Relaxed structures: Pa-3 PtAs2(100) on P-4m2 AlInAs2(001) [zincblende (100)]

1 cell of PtAs2(100) on 2 of AlInAs2(001), with [001] along [110]; the film is strained by −2.4% and −2.4% in the plane and +1.5% along its normal. The learned potential PET-MAD placed the film on the substrate, for up to three pairs of terminations. DFT then relaxed up to 6 Å on each side of the interface, with the rest of the substrate held and the rest of the film rigid, and the same atoms of each slab alone.

The interface (8 Al, 48 As, 8 In and 16 Pt atoms), relaxed in r2SCAN+rVV10:
80
Lattice="4.1398 4.1398 0 -4.1398 4.1398 0 0 0 60.48" pbc="T T F"
In -0.003 0.006 7.362
As 0 2.473 7.561
As 0.002 5.818 7.562
Al -2.069 6.206 8.989
Al 2.068 6.207 8.991
As -2.086 4.137 10.364
As 2.087 4.136 10.363
In 0 0 11.96
In 0 4.14 11.96
As 0 2.07 13.561
As 0 6.21 13.561
Al -2.07 2.07 14.91
Al 2.07 2.07 14.91
As -2.07 4.14 16.258
As 2.07 4.14 16.258
In 0 0 17.859
In 0 4.14 17.859
As 0 2.07 19.46
As 0 6.21 19.46
Al -2.07 2.07 20.808
Al 2.07 2.07 20.808
As -2.07 4.14 22.156
As 2.07 4.14 22.156
In 0 0 23.757
In 0 4.14 23.757
As 0.043 6.184 25.348
As 0.021 2.094 25.371
Al -2.057 2.082 26.745
Al -2.014 6.135 26.702
As -2.599 4.143 28.026
As 2.181 4.096 28.018
In -0.158 3.721 29.043
As 2.978 3.993 30.367
As -2.292 5.022 30.461
Pt -0.194 1.96 31.095
Pt -0.196 6.014 31.068
As -2.296 2.989 31.748
As 0.96 3.999 31.775
As -0.23 0.919 33.411
As -1.202 6.009 33.407
Pt -2.314 3.933 34.122
Pt 1.836 3.947 34.13
As -0.235 2.83 34.84
As 0.704 6.012 34.839
As 2.775 3.94 36.416
As -2.314 4.884 36.417
Pt -0.243 1.864 37.144
Pt -0.242 6.003 37.144
As -2.311 2.986 37.87
As 0.88 3.927 37.871
As -0.244 0.914 39.459
As -1.192 5.998 39.457
Pt -2.316 3.934 40.185
Pt 1.825 3.933 40.187
As -0.247 2.812 40.911
As 0.703 6.011 40.913
As 2.775 3.94 42.501
As -2.314 4.884 42.502
Pt -0.243 1.864 43.229
Pt -0.242 6.003 43.229
As -2.311 2.986 43.955
As 0.88 3.927 43.956
As -0.244 0.914 45.544
As -1.192 5.998 45.542
Pt -2.316 3.934 46.27
Pt 1.825 3.933 46.272
As -0.247 2.812 46.996
As 0.703 6.011 46.998
As 2.782 3.93 48.587
As -2.321 4.894 48.586
Pt -0.254 1.855 49.309
Pt -0.256 5.999 49.309
As -2.33 2.978 50.011
As 0.864 3.921 50.01
As -0.245 0.939 51.704
As -1.177 6.007 51.704
Pt -2.29 3.89 52.23
Pt 1.778 3.968 52.228
As -0.227 2.893 53.101
As 0.78 6.026 53.1

The strained slab of Pa-3 PtAs2(100) alone (32 As and 16 Pt atoms), relaxed in r2SCAN+rVV10:
48
Lattice="4.1398 4.1398 0 -4.1398 4.1398 0 0 0 35.84" pbc="T T F"
As 2.952 4.046 6.52
As -2.176 5.035 6.52
Pt -0.122 1.889 7.431
Pt -0.194 6.101 7.431
As -2.225 3.08 7.94
As 0.997 3.998 7.939
As -0.239 0.896 9.607
As -1.187 5.983 9.607
Pt -2.288 3.924 10.315
Pt 1.841 3.935 10.314
As -0.221 2.815 11.043
As 0.731 6.001 11.044
As 2.8 3.938 12.629
As -2.289 4.882 12.63
Pt -0.218 1.862 13.357
Pt -0.217 6.002 13.357
As -2.286 2.984 14.083
As 0.904 3.925 14.084
As -0.219 0.912 15.672
As -1.167 5.996 15.67
Pt -2.291 3.932 16.398
Pt 1.85 3.931 16.4
As -0.222 2.811 17.124
As 0.728 6.009 17.127
As 2.8 3.938 18.714
As -2.289 4.882 18.715
Pt -0.218 1.862 19.442
Pt -0.217 6.002 19.442
As -2.286 2.984 20.168
As 0.904 3.925 20.169
As -0.219 0.912 21.757
As -1.167 5.996 21.755
Pt -2.291 3.932 22.483
Pt 1.85 3.931 22.485
As -0.222 2.811 23.209
As 0.728 6.009 23.212
As 2.807 3.928 24.8
As -2.296 4.893 24.799
Pt -0.229 1.853 25.522
Pt -0.231 5.997 25.522
As -2.305 2.976 26.224
As 0.889 3.919 26.223
As -0.22 0.937 27.917
As -1.152 6.005 27.916
Pt -2.265 3.889 28.443
Pt 1.803 3.966 28.441
As -0.202 2.892 29.314
As 0.805 6.024 29.313
